Relaxed structures from a DFT study of GaEt3 adsorbed on bare Mo(110)

They can include metastable forms and reference structures, such as a clean host or a free molecule. Learned potentials proposed many of the starting structures, and made any amorphous part.

A slab (C6GaH15Mo64), relaxed in r2SCAN+rVV10 with the first 32 atoms held:
86
Lattice="10.8912 0 0 -3.6304 10.2683 0 0 0 28" pbc="T T F"
Mo 0.908 1.284 5
Mo 3.63 1.284 5
Mo 6.353 1.284 5
Mo 9.076 1.284 5
Mo 0 3.851 5
Mo 2.723 3.851 5
Mo 5.446 3.851 5
Mo 8.168 3.851 5
Mo -0.908 6.418 5
Mo 1.815 6.418 5
Mo 4.538 6.418 5
Mo 7.261 6.418 5
Mo -1.815 8.985 5
Mo 0.908 8.985 5
Mo 3.63 8.985 5
Mo 6.353 8.985 5
Mo 0 0 7.223
Mo 2.723 0 7.223
Mo 5.446 0 7.223
Mo 8.168 0 7.223
Mo -0.908 2.567 7.223
Mo 1.815 2.567 7.223
Mo 4.538 2.567 7.223
Mo 7.261 2.567 7.223
Mo -1.815 5.134 7.223
Mo 0.908 5.134 7.223
Mo 3.63 5.134 7.223
Mo 6.353 5.134 7.223
Mo -2.723 7.701 7.223
Mo 0 7.701 7.223
Mo 2.723 7.701 7.223
Mo 5.446 7.701 7.223
Mo 3.63 1.281 9.444
Mo 6.353 1.284 9.447
Mo 2.721 3.845 9.444
Mo 8.171 3.848 9.446
Mo -0.905 6.416 9.449
Mo -1.813 8.986 9.447
Mo 0.915 8.979 9.445
Mo 6.357 8.988 9.446
Mo 0.905 1.284 9.462
Mo 9.072 1.282 9.456
Mo -0.002 3.855 9.455
Mo 5.438 3.858 9.461
Mo 1.833 6.407 9.469
Mo 4.523 6.43 9.476
Mo 7.252 6.422 9.459
Mo 3.646 8.972 9.466
Mo 0.006 0.009 11.577
Mo 5.436 0.029 11.558
Mo 8.186 0.021 11.577
Mo 1.804 2.548 11.566
Mo 4.548 2.541 11.57
Mo 7.272 2.564 11.592
Mo 9.97 2.573 11.599
Mo -1.807 5.123 11.592
Mo 0.89 5.111 11.58
Mo 6.391 5.111 11.555
Mo -2.695 7.705 11.562
Mo -0.026 7.702 11.566
Mo -0.905 10.267 11.584
Mo 3.606 5.086 11.682
Mo 2.687 7.735 11.676
Mo 5.485 7.731 11.686
H 1.737 8.299 13.434
H 3.744 4.029 13.499
H 6.453 8.007 13.576
Ga 4.029 6.758 13.791
C 3.687 4.828 14.304
C 2.448 7.952 14.256
H 6.836 5.572 14.411
C 5.812 7.503 14.359
H 1.516 4.947 14.48
H 3.592 9.79 14.511
H 1.784 7.298 14.828
H 4.563 4.559 14.903
C 6.681 6.454 15.046
H 5.59 8.347 15.019
C 2.838 9.198 15.042
C 2.382 4.599 15.056
H 1.98 9.856 15.216
H 2.217 3.538 15.268
H 7.675 6.842 15.289
H 2.374 5.137 16.008
H 6.219 6.106 15.973
H 3.255 8.93 16.016

A slab (C6GaH15Mo64), relaxed in r2SCAN+rVV10 with the first 32 atoms held:
86
Lattice="10.8912 0 0 -3.6304 10.2683 0 0 0 28" pbc="T T F"
Mo 0.908 1.284 5
Mo 3.63 1.284 5
Mo 6.353 1.284 5
Mo 9.076 1.284 5
Mo 0 3.851 5
Mo 2.723 3.851 5
Mo 5.446 3.851 5
Mo 8.168 3.851 5
Mo -0.908 6.418 5
Mo 1.815 6.418 5
Mo 4.538 6.418 5
Mo 7.261 6.418 5
Mo -1.815 8.985 5
Mo 0.908 8.985 5
Mo 3.63 8.985 5
Mo 6.353 8.985 5
Mo 0 0 7.223
Mo 2.723 0 7.223
Mo 5.446 0 7.223
Mo 8.168 0 7.223
Mo -0.908 2.567 7.223
Mo 1.815 2.567 7.223
Mo 4.538 2.567 7.223
Mo 7.261 2.567 7.223
Mo -1.815 5.134 7.223
Mo 0.908 5.134 7.223
Mo 3.63 5.134 7.223
Mo 6.353 5.134 7.223
Mo -2.723 7.701 7.223
Mo 0 7.701 7.223
Mo 2.723 7.701 7.223
Mo 5.446 7.701 7.223
Mo 6.353 1.286 9.45
Mo 8.173 3.845 9.441
Mo 2.723 3.85 9.447
Mo -0.912 6.418 9.446
Mo 0.907 8.989 9.443
Mo 6.354 8.985 9.45
Mo 0.907 1.284 9.461
Mo 3.631 1.28 9.453
Mo 9.07 1.289 9.46
Mo -0.004 3.852 9.456
Mo 5.43 3.851 9.451
Mo 1.829 6.409 9.466
Mo 4.546 6.41 9.459
Mo 7.253 6.437 9.451
Mo -1.811 8.985 9.453
Mo 3.646 8.973 9.469
Mo 6.374 5.127 11.535
Mo 2.697 7.724 11.545
Mo 0.007 0.012 11.571
Mo 5.434 0.006 11.588
Mo 8.16 0.022 11.567
Mo -0.908 2.572 11.586
Mo 1.808 2.556 11.572
Mo 4.53 2.564 11.575
Mo 7.263 2.577 11.611
Mo -1.815 5.138 11.581
Mo 0.881 5.14 11.564
Mo -2.719 7.706 11.586
Mo -0.008 7.712 11.586
Mo -0.896 10.26 11.59
Mo 3.638 5.112 11.745
Mo 5.47 7.695 11.757
H 2.434 5.248 13.425
H 5.112 8.755 13.482
Ga 5.236 5.869 13.855
H 7.274 3.286 14.078
C 3.252 5.307 14.215
C 5.337 7.925 14.23
H 3.357 3.16 14.542
H 7.508 8.007 14.455
H 2.93 6.212 14.744
H 5.745 2.896 14.871
H 4.446 8.016 14.861
C 6.67 3.465 14.985
C 6.601 8.313 14.988
C 3.107 4.071 15.094
H 6.669 9.395 15.142
C 6.432 4.956 15.179
H 7.382 5.497 15.178
H 2.083 3.958 15.463
H 7.233 3.024 15.815
H 3.77 4.122 15.96
H 6.628 7.831 15.969
H 5.964 5.139 16.154

A slab (C6GaH15Mo64), relaxed in r2SCAN+rVV10 with the first 32 atoms held:
86
Lattice="10.8912 0 0 -3.6304 10.2683 0 0 0 28" pbc="T T F"
Mo 0.908 1.284 5
Mo 3.63 1.284 5
Mo 6.353 1.284 5
Mo 9.076 1.284 5
Mo 0 3.851 5
Mo 2.723 3.851 5
Mo 5.446 3.851 5
Mo 8.168 3.851 5
Mo -0.908 6.418 5
Mo 1.815 6.418 5
Mo 4.538 6.418 5
Mo 7.261 6.418 5
Mo -1.815 8.985 5
Mo 0.908 8.985 5
Mo 3.63 8.985 5
Mo 6.353 8.985 5
Mo 0 0 7.223
Mo 2.723 0 7.223
Mo 5.446 0 7.223
Mo 8.168 0 7.223
Mo -0.908 2.567 7.223
Mo 1.815 2.567 7.223
Mo 4.538 2.567 7.223
Mo 7.261 2.567 7.223
Mo -1.815 5.134 7.223
Mo 0.908 5.134 7.223
Mo 3.63 5.134 7.223
Mo 6.353 5.134 7.223
Mo -2.723 7.701 7.223
Mo 0 7.701 7.223
Mo 2.723 7.701 7.223
Mo 5.446 7.701 7.223
Mo 0.894 1.274 9.432
Mo 9.076 1.283 9.449
Mo 4.542 6.424 9.44
Mo 3.63 8.99 9.444
Mo 3.622 1.288 9.454
Mo 6.336 1.297 9.458
Mo 2.743 3.837 9.465
Mo 8.169 3.849 9.455
Mo -0.001 3.853 9.455
Mo 5.424 3.862 9.47
Mo -0.906 6.418 9.452
Mo 1.827 6.405 9.465
Mo 7.266 6.413 9.452
Mo -1.813 8.987 9.457
Mo 0.909 8.984 9.45
Mo 6.351 8.978 9.458
Mo -0.002 0.011 11.584
Mo 8.17 0.004 11.585
Mo 1.777 2.53 11.566
Mo -0.905 2.564 11.593
Mo 7.287 2.569 11.564
Mo -1.814 5.138 11.591
Mo 0.879 5.132 11.581
Mo 6.373 5.167 11.575
Mo -2.709 7.701 11.596
Mo -0.01 7.696 11.591
Mo 2.71 7.728 11.566
Mo 5.46 7.723 11.558
Mo 1.815 10.244 11.558
Mo -0.92 10.256 11.586
Mo 4.537 2.554 11.744
Mo 3.666 5.16 11.71
H 5.602 2.106 13.389
H 3.612 6.381 13.401
Ga 3.024 3.544 13.801
C 4.78 2.395 14.139
C 3.561 5.542 14.167
H 3.712 0.516 14.444
H -0.159 3.547 14.491
H 5.713 5.381 14.491
H 5.327 3.127 14.74
H 2.657 5.818 14.719
C 4.46 1.142 14.943
C 4.809 5.686 15.03
H 5.351 0.522 15.089
H 1.626 1.972 15.253
C 1.796 3.05 15.295
C 0.479 3.808 15.341
H 0.618 4.894 15.306
H 4.96 6.723 15.35
H 4.071 1.399 15.93
H 4.74 5.071 15.931
H 2.388 3.246 16.198
H -0.083 3.585 16.253

A slab (C6GaH15Mo64), relaxed in r2SCAN+rVV10 with the first 32 atoms held:
86
Lattice="10.8912 0 0 -3.6304 10.2683 0 0 0 28" pbc="T T F"
Mo 0.908 1.284 5
Mo 3.63 1.284 5
Mo 6.353 1.284 5
Mo 9.076 1.284 5
Mo 0 3.851 5
Mo 2.723 3.851 5
Mo 5.446 3.851 5
Mo 8.168 3.851 5
Mo -0.908 6.418 5
Mo 1.815 6.418 5
Mo 4.538 6.418 5
Mo 7.261 6.418 5
Mo -1.815 8.985 5
Mo 0.908 8.985 5
Mo 3.63 8.985 5
Mo 6.353 8.985 5
Mo 0 0 7.223
Mo 2.723 0 7.223
Mo 5.446 0 7.223
Mo 8.168 0 7.223
Mo -0.908 2.567 7.223
Mo 1.815 2.567 7.223
Mo 4.538 2.567 7.223
Mo 7.261 2.567 7.223
Mo -1.815 5.134 7.223
Mo 0.908 5.134 7.223
Mo 3.63 5.134 7.223
Mo 6.353 5.134 7.223
Mo -2.723 7.701 7.223
Mo 0 7.701 7.223
Mo 2.723 7.701 7.223
Mo 5.446 7.701 7.223
Mo 9.078 1.28 9.44
Mo -0.001 3.852 9.444
Mo 5.454 3.855 9.44
Mo 1.823 6.431 9.427
Mo -1.813 8.972 9.435
Mo 3.642 8.989 9.45
Mo 0.903 1.288 9.473
Mo 3.62 1.294 9.458
Mo 6.338 1.293 9.464
Mo 2.738 3.838 9.469
Mo 8.181 3.844 9.464
Mo -0.913 6.423 9.456
Mo 4.539 6.415 9.454
Mo 7.261 6.412 9.458
Mo 0.906 8.986 9.459
Mo 6.363 8.978 9.454
Mo 7.227 2.563 11.543
Mo 2.757 0.005 11.62
Mo 3.634 5.138 11.585
Mo 6.354 5.127 11.584
Mo -1.804 5.164 11.605
Mo 0.922 5.185 11.576
Mo -2.705 7.704 11.59
Mo -0.007 7.726 11.599
Mo 2.722 7.686 11.587
Mo 5.454 7.684 11.59
Mo 1.881 10.206 11.563
Mo 4.533 10.243 11.566
Mo 7.256 10.251 11.568
Mo 9.993 2.525 11.722
Mo 1.75 2.624 11.657
Mo 4.487 2.563 11.72
C 3.083 1.659 13.333
H 8.821 2.007 13.485
H 2.883 0.578 13.614
H 5.18 2.525 13.612
H 2.143 2.191 13.674
Ga 0.063 3.928 13.714
C 4.242 2.164 14.179
C 9.559 2.454 14.21
H -0.135 0.65 14.424
H 4.666 1.372 14.798
H 3.96 3.02 14.793
H 8.917 3.112 14.807
H 2.727 5.317 14.818
H 1.484 6.544 14.929
C 10.146 1.32 15.041
C 1.858 5.634 15.405
H 9.364 0.709 15.505
C 0.79 4.551 15.457
H -0.104 1.699 15.84
H 1.173 3.654 15.956
H -0.077 4.884 16.037
H 2.213 5.9 16.405

A slab (C6GaH15Mo64), relaxed in r2SCAN+rVV10 with the first 32 atoms held:
86
Lattice="10.8912 0 0 -3.6304 10.2683 0 0 0 28" pbc="T T F"
Mo 0.908 1.284 5
Mo 3.63 1.284 5
Mo 6.353 1.284 5
Mo 9.076 1.284 5
Mo 0 3.851 5
Mo 2.723 3.851 5
Mo 5.446 3.851 5
Mo 8.168 3.851 5
Mo -0.908 6.418 5
Mo 1.815 6.418 5
Mo 4.538 6.418 5
Mo 7.261 6.418 5
Mo -1.815 8.985 5
Mo 0.908 8.985 5
Mo 3.63 8.985 5
Mo 6.353 8.985 5
Mo 0 0 7.223
Mo 2.723 0 7.223
Mo 5.446 0 7.223
Mo 8.168 0 7.223
Mo -0.908 2.567 7.223
Mo 1.815 2.567 7.223
Mo 4.538 2.567 7.223
Mo 7.261 2.567 7.223
Mo -1.815 5.134 7.223
Mo 0.908 5.134 7.223
Mo 3.63 5.134 7.223
Mo 6.353 5.134 7.223
Mo -2.723 7.701 7.223
Mo 0 7.701 7.223
Mo 2.723 7.701 7.223
Mo 5.446 7.701 7.223
Mo 6.33 1.262 9.428
Mo 0.002 3.851 9.448
Mo 5.446 3.86 9.441
Mo -0.888 6.434 9.428
Mo 1.823 6.419 9.447
Mo -1.834 8.982 9.444
Mo 3.626 8.987 9.444
Mo 0.895 1.287 9.462
Mo 3.633 1.28 9.455
Mo 9.079 1.282 9.455
Mo 2.724 3.856 9.455
Mo 8.146 3.86 9.461
Mo 4.569 6.396 9.467
Mo 7.266 6.418 9.458
Mo 0.898 8.996 9.461
Mo 6.354 8.982 9.452
Mo 7.24 2.523 11.539
Mo -1.765 5.201 11.537
Mo 0.019 0.021 11.597
Mo 2.719 0.022 11.624
Mo 8.191 0.004 11.57
Mo 4.497 2.54 11.604
Mo 1.73 2.617 11.577
Mo 0.906 5.135 11.613
Mo 3.625 5.093 11.572
Mo -2.709 7.736 11.588
Mo 0.005 7.681 11.563
Mo 2.72 7.681 11.557
Mo 5.451 7.721 11.556
Mo 5.442 -0.001 11.683
Mo 9.95 2.584 11.665
Mo 6.384 5.114 11.832
C 4.23 0.841 13.388
H 5.768 6.015 13.551
H 2.443 9.818 13.588
H 3.204 0.486 13.68
H 4.22 1.927 13.67
Ga 8.041 3.907 13.652
C 5.281 0.111 14.204
C 6.353 5.248 14.168
H 4.581 4.037 14.462
H 5.886 0.793 14.803
H 7.012 5.896 14.75
H 1.221 9.588 14.819
H -0.286 4.961 15.044
C 5.363 4.514 15.057
H 9.405 2.786 15.463
C 8.857 3.732 15.453
H 5.852 3.736 15.65
H -1.626 5.861 15.737
C -1.103 4.901 15.768
H 4.875 5.2 15.757
H 8.059 3.653 16.197
H -0.66 4.801 16.763

A slab (C6GaH15Mo64), relaxed in r2SCAN+rVV10 with the first 32 atoms held:
86
Lattice="10.8912 0 0 -3.6304 10.2683 0 0 0 28" pbc="T T F"
Mo 0.908 1.284 5
Mo 3.63 1.284 5
Mo 6.353 1.284 5
Mo 9.076 1.284 5
Mo 0 3.851 5
Mo 2.723 3.851 5
Mo 5.446 3.851 5
Mo 8.168 3.851 5
Mo -0.908 6.418 5
Mo 1.815 6.418 5
Mo 4.538 6.418 5
Mo 7.261 6.418 5
Mo -1.815 8.985 5
Mo 0.908 8.985 5
Mo 3.63 8.985 5
Mo 6.353 8.985 5
Mo 0 0 7.223
Mo 2.723 0 7.223
Mo 5.446 0 7.223
Mo 8.168 0 7.223
Mo -0.908 2.567 7.223
Mo 1.815 2.567 7.223
Mo 4.538 2.567 7.223
Mo 7.261 2.567 7.223
Mo -1.815 5.134 7.223
Mo 0.908 5.134 7.223
Mo 3.63 5.134 7.223
Mo 6.353 5.134 7.223
Mo -2.723 7.701 7.223
Mo 0 7.701 7.223
Mo 2.723 7.701 7.223
Mo 5.446 7.701 7.223
Mo 3.632 1.29 9.445
Mo 9.075 1.298 9.42
Mo 1.815 6.412 9.441
Mo 7.25 6.417 9.448
Mo 3.624 8.982 9.444
Mo 0.914 1.285 9.457
Mo 6.348 1.287 9.461
Mo 2.729 3.841 9.458
Mo 0.005 3.856 9.455
Mo 5.448 3.854 9.457
Mo 8.167 3.855 9.457
Mo -0.928 6.423 9.462
Mo 4.519 6.423 9.466
Mo -1.812 8.98 9.45
Mo 0.916 8.981 9.471
Mo 6.365 8.975 9.457
Mo 5.465 0.004 11.604
Mo 8.185 0.029 11.587
Mo 10.834 0.047 11.552
Mo 1.817 2.544 11.6
Mo 4.534 2.555 11.592
Mo 7.241 2.573 11.595
Mo 9.967 2.566 11.58
Mo 0.896 5.11 11.565
Mo 3.64 5.109 11.574
Mo 6.359 5.147 11.588
Mo 9.067 5.116 11.587
Mo 0.006 7.646 11.576
Mo 5.445 7.719 11.576
Mo -0.939 10.267 11.626
Mo -2.704 7.725 11.712
Mo 2.684 7.679 11.749
C -1.21 8.561 13.354
H 1.853 6.894 13.624
H 7.497 7.882 13.593
H -0.978 9.637 13.622
H -0.316 8.006 13.727
Ga 3.8 8.984 13.726
C -2.424 8.125 14.168
H 3.995 5.735 14.342
C 2.591 7.397 14.296
H 9.691 0.775 14.739
H -2.225 7.228 14.754
H -2.783 8.928 14.815
H 8.17 1.607 14.982
C 3.374 6.317 15.034
H 1.945 7.964 14.976
C 8.81 0.819 15.387
C 4.454 9.751 15.442
H 2.709 5.616 15.548
H 4.05 6.744 15.779
H 5.102 8.975 15.866
H 3.573 9.809 16.091
H 9.143 1.138 16.38

A slab (C6GaH15Mo64), relaxed in rev-vdW-DF2 with the first 32 atoms held:
86
Lattice="10.9054 0 0 -3.6351 10.2817 0 0 0 28.0364" pbc="T T F"
Mo 0.909 1.286 5.007
Mo 3.635 1.286 5.007
Mo 6.361 1.286 5.007
Mo 9.088 1.286 5.007
Mo 0 3.856 5.007
Mo 2.727 3.856 5.007
Mo 5.453 3.856 5.007
Mo 8.179 3.856 5.007
Mo -0.909 6.426 5.007
Mo 1.817 6.426 5.007
Mo 4.544 6.426 5.007
Mo 7.27 6.426 5.007
Mo -1.817 8.997 5.007
Mo 0.909 8.997 5.007
Mo 3.635 8.997 5.007
Mo 6.361 8.997 5.007
Mo 0 0 7.232
Mo 2.727 0 7.232
Mo 5.453 0 7.232
Mo 8.179 0 7.232
Mo -0.909 2.57 7.232
Mo 1.817 2.57 7.232
Mo 4.544 2.57 7.232
Mo 7.27 2.57 7.232
Mo -1.817 5.141 7.232
Mo 0.909 5.141 7.232
Mo 3.635 5.141 7.232
Mo 6.361 5.141 7.232
Mo -2.727 7.711 7.232
Mo 0 7.711 7.232
Mo 2.727 7.711 7.232
Mo 5.453 7.711 7.232
Mo 0.906 1.286 9.471
Mo 3.633 1.282 9.454
Mo 6.363 1.286 9.457
Mo 9.085 1.284 9.466
Mo -0.001 3.86 9.465
Mo 2.725 3.851 9.454
Mo 5.444 3.863 9.471
Mo 8.182 3.853 9.457
Mo -0.907 6.424 9.459
Mo 1.837 6.416 9.482
Mo 4.528 6.439 9.49
Mo 7.261 6.432 9.468
Mo -1.815 8.999 9.456
Mo 0.918 8.989 9.456
Mo 3.651 8.983 9.478
Mo 6.365 8.998 9.456
Mo 0.007 0.01 11.592
Mo 5.447 0.029 11.569
Mo 8.198 0.021 11.592
Mo 4.554 2.544 11.58
Mo 1.806 2.551 11.582
Mo 7.282 2.566 11.606
Mo 9.985 2.576 11.613
Mo -1.808 5.13 11.606
Mo 0.893 5.117 11.594
Mo 6.397 5.119 11.565
Mo -2.699 7.716 11.574
Mo -0.026 7.71 11.577
Mo -0.906 10.28 11.596
Mo 3.611 5.093 11.699
Mo 2.692 7.742 11.693
Mo 5.492 7.742 11.7
H 3.759 4.018 13.522
H 1.722 8.297 13.463
H 6.466 8.054 13.6
Ga 4.043 6.767 13.822
C 3.723 4.817 14.337
C 2.436 7.953 14.291
C 5.829 7.545 14.394
H 6.914 5.64 14.454
H 3.546 9.822 14.549
H 1.547 4.889 14.565
H 4.627 4.557 14.912
H 1.779 7.276 14.861
H 5.58 8.397 15.047
C 2.441 4.58 15.133
C 6.714 6.516 15.098
C 2.813 9.199 15.09
H 1.935 9.837 15.291
H 2.309 3.514 15.384
H 7.696 6.938 15.371
H 6.238 6.144 16.019
H 2.444 5.15 16.076
H 3.258 8.927 16.06

A slab (C6GaH15Mo64), relaxed in vdW-DF2 with the first 32 atoms held:
86
Lattice="11.1831 0 0 -3.7277 10.5435 0 0 0 28.7504" pbc="T T F"
Mo 0.932 1.318 5.134
Mo 3.727 1.318 5.134
Mo 6.523 1.318 5.134
Mo 9.319 1.318 5.134
Mo 0 3.954 5.134
Mo 2.796 3.954 5.134
Mo 5.592 3.954 5.134
Mo 8.387 3.954 5.134
Mo -0.932 6.59 5.134
Mo 1.864 6.59 5.134
Mo 4.66 6.59 5.134
Mo 7.456 6.59 5.134
Mo -1.864 9.226 5.134
Mo 0.932 9.226 5.134
Mo 3.727 9.226 5.134
Mo 6.523 9.226 5.134
Mo 0 0 7.417
Mo 2.796 0 7.417
Mo 5.592 0 7.417
Mo 8.387 0 7.417
Mo -0.932 2.636 7.417
Mo 1.864 2.636 7.417
Mo 4.66 2.636 7.417
Mo 7.456 2.636 7.417
Mo -1.864 5.272 7.417
Mo 0.932 5.272 7.417
Mo 3.727 5.272 7.417
Mo 6.523 5.272 7.417
Mo -2.796 7.907 7.417
Mo 0 7.907 7.417
Mo 2.796 7.907 7.417
Mo 5.592 7.907 7.417
Mo 0.933 1.325 9.712
Mo 3.725 1.313 9.7
Mo 6.524 1.319 9.704
Mo 9.317 1.314 9.71
Mo 2.794 3.948 9.7
Mo -0.003 3.958 9.707
Mo 5.579 3.966 9.719
Mo 8.388 3.952 9.706
Mo -0.934 6.591 9.709
Mo 1.888 6.579 9.73
Mo 4.637 6.601 9.732
Mo 7.455 6.59 9.71
Mo -1.866 9.228 9.704
Mo 0.949 9.212 9.713
Mo 3.735 9.218 9.715
Mo 6.536 9.232 9.689
Mo 5.596 0.024 11.862
Mo 8.399 0.015 11.892
Mo 1.852 2.616 11.876
Mo 4.666 2.614 11.87
Mo 7.466 2.638 11.901
Mo 10.24 2.636 11.905
Mo 0.914 5.241 11.881
Mo 6.558 5.266 11.878
Mo 9.319 5.266 11.901
Mo -0.028 7.902 11.866
Mo 5.619 7.935 11.898
Mo 8.378 7.912 11.898
Mo -0.936 10.541 11.891
Mo 7.457 10.532 11.895
Mo 3.7 5.254 12.018
Mo 2.804 7.918 12.041
H 1.743 8.352 13.9
H 3.783 4.08 13.983
Ga 4.28 6.926 14.284
C 2.484 8.068 14.688
C 3.87 4.872 14.756
H 7.569 6.8 14.887
H 3.465 10.011 14.999
H 1.722 4.944 15.2
H 4.812 4.63 15.256
H 1.929 7.325 15.267
H 5.897 8.614 15.475
C 2.786 9.329 15.52
C 2.665 4.721 15.707
C 5.671 7.564 15.671
H 1.869 9.889 15.74
C 6.959 6.735 15.794
H 6.752 5.674 15.968
H 2.592 3.698 16.094
H 3.25 9.069 16.474
H 2.747 5.392 16.567
H 7.578 7.085 16.628
H 5.104 7.525 16.609

A slab (C6GaH15Mo64), relaxed in rev-vdW-DF2 with the first 32 atoms held:
86
Lattice="10.9054 0 0 -3.6351 10.2817 0 0 0 28.0364" pbc="T T F"
Mo 0.909 1.286 5.007
Mo 3.635 1.286 5.007
Mo 6.361 1.286 5.007
Mo 9.088 1.286 5.007
Mo 0 3.856 5.007
Mo 2.727 3.856 5.007
Mo 5.453 3.856 5.007
Mo 8.179 3.856 5.007
Mo -0.909 6.426 5.007
Mo 1.817 6.426 5.007
Mo 4.544 6.426 5.007
Mo 7.27 6.426 5.007
Mo -1.817 8.997 5.007
Mo 0.909 8.997 5.007
Mo 3.635 8.997 5.007
Mo 6.361 8.997 5.007
Mo 0 0 7.232
Mo 2.727 0 7.232
Mo 5.453 0 7.232
Mo 8.179 0 7.232
Mo -0.909 2.57 7.232
Mo 1.817 2.57 7.232
Mo 4.544 2.57 7.232
Mo 7.27 2.57 7.232
Mo -1.817 5.141 7.232
Mo 0.909 5.141 7.232
Mo 3.635 5.141 7.232
Mo 6.361 5.141 7.232
Mo -2.727 7.711 7.232
Mo 0 7.711 7.232
Mo 2.727 7.711 7.232
Mo 5.453 7.711 7.232
Mo 6.337 1.262 9.438
Mo -0.888 6.443 9.438
Mo 0.897 1.287 9.472
Mo 3.638 1.281 9.463
Mo 9.092 1.285 9.465
Mo 0.002 3.856 9.458
Mo 2.729 3.861 9.465
Mo 5.454 3.866 9.453
Mo 8.155 3.865 9.473
Mo 1.824 6.426 9.458
Mo 4.577 6.403 9.479
Mo 7.276 6.425 9.472
Mo -1.837 8.993 9.456
Mo 0.9 9.009 9.474
Mo 3.63 8.998 9.455
Mo 6.362 8.995 9.463
Mo 0.018 0.019 11.612
Mo 2.721 0.024 11.636
Mo 8.202 0.005 11.583
Mo 4.499 2.542 11.619
Mo 7.25 2.53 11.554
Mo 1.735 2.621 11.589
Mo 0.906 5.145 11.626
Mo 3.63 5.099 11.585
Mo -1.767 5.205 11.551
Mo -2.712 7.746 11.605
Mo 0.003 7.692 11.579
Mo 2.725 7.688 11.57
Mo 5.457 7.734 11.569
Mo 9.968 2.583 11.672
Mo 1.82 10.277 11.695
Mo 6.388 5.118 11.849
C 4.237 0.841 13.4
H 5.739 6.038 13.553
H 2.453 9.827 13.606
H 3.201 0.482 13.692
H 4.223 1.936 13.683
Ga 8.06 3.9 13.682
C 5.288 0.11 14.223
C 6.336 5.274 14.18
H 4.584 4.022 14.495
H 5.895 0.799 14.828
H 7.004 5.935 14.754
H 1.219 9.596 14.844
C 5.352 4.545 15.085
H -0.397 5.15 15.141
H 9.495 2.842 15.485
C 8.87 3.748 15.508
H 5.857 3.798 15.72
H 4.832 5.248 15.758
C -1.205 4.98 15.871
H -1.815 5.898 15.895
H 8.064 3.575 16.238
H -0.74 4.872 16.865

A slab (C6GaH15Mo64), relaxed in vdW-DF2 with the first 32 atoms held:
86
Lattice="11.1831 0 0 -3.7277 10.5435 0 0 0 28.7504" pbc="T T F"
Mo 0.932 1.318 5.134
Mo 3.727 1.318 5.134
Mo 6.523 1.318 5.134
Mo 9.319 1.318 5.134
Mo 0 3.954 5.134
Mo 2.796 3.954 5.134
Mo 5.592 3.954 5.134
Mo 8.387 3.954 5.134
Mo -0.932 6.59 5.134
Mo 1.864 6.59 5.134
Mo 4.66 6.59 5.134
Mo 7.456 6.59 5.134
Mo -1.864 9.226 5.134
Mo 0.932 9.226 5.134
Mo 3.727 9.226 5.134
Mo 6.523 9.226 5.134
Mo 0 0 7.417
Mo 2.796 0 7.417
Mo 5.592 0 7.417
Mo 8.387 0 7.417
Mo -0.932 2.636 7.417
Mo 1.864 2.636 7.417
Mo 4.66 2.636 7.417
Mo 7.456 2.636 7.417
Mo -1.864 5.272 7.417
Mo 0.932 5.272 7.417
Mo 3.727 5.272 7.417
Mo 6.523 5.272 7.417
Mo -2.796 7.907 7.417
Mo 0 7.907 7.417
Mo 2.796 7.907 7.417
Mo 5.592 7.907 7.417
Mo 0.923 1.315 9.715
Mo 3.73 1.314 9.716
Mo 6.511 1.306 9.691
Mo 9.318 1.309 9.704
Mo 0.013 3.957 9.696
Mo 2.799 3.957 9.71
Mo 5.596 3.952 9.696
Mo 8.374 3.952 9.716
Mo -0.924 6.598 9.683
Mo 1.866 6.595 9.696
Mo 4.685 6.575 9.734
Mo 7.444 6.595 9.719
Mo -1.872 9.228 9.706
Mo 0.928 9.233 9.712
Mo 3.737 9.223 9.709
Mo 6.517 9.232 9.706
Mo 0.014 0.007 11.901
Mo 2.805 0.039 11.935
Mo 8.397 0.002 11.882
Mo 4.659 2.627 11.911
Mo 7.428 2.634 11.902
Mo 1.782 2.665 11.886
Mo 3.696 5.229 11.863
Mo -1.854 5.331 11.88
Mo 0.925 5.262 11.908
Mo -2.762 7.943 11.87
Mo 0.015 7.879 11.874
Mo 2.755 7.934 11.876
Mo 10.247 2.634 11.962
Mo 5.558 7.866 11.965
Mo 1.867 10.542 11.955
Mo 6.574 5.333 12.062
C 4.453 0.797 13.848
H 3.387 0.491 14.025
H 4.414 1.901 14.028
Ga 8.638 3.752 14.023
C 5.951 6.448 14.052
H 5.654 7.536 14.082
H 3.925 5.645 14.455
H 6.917 6.466 14.564
C 4.917 5.702 14.93
C 5.267 0.2 15.034
H 6.303 0.544 15.011
H 1.543 9.652 15.001
H 5.241 4.679 15.134
H 4.765 6.208 15.892
H 8.908 6.309 15.932
H 4.832 0.505 15.993
C 8.619 4.135 16.031
H -0.775 5.402 16.089
H 7.57 4.174 16.337
C -1.821 5.434 16.405
H 9.073 3.266 16.515
H -1.836 5.599 17.488
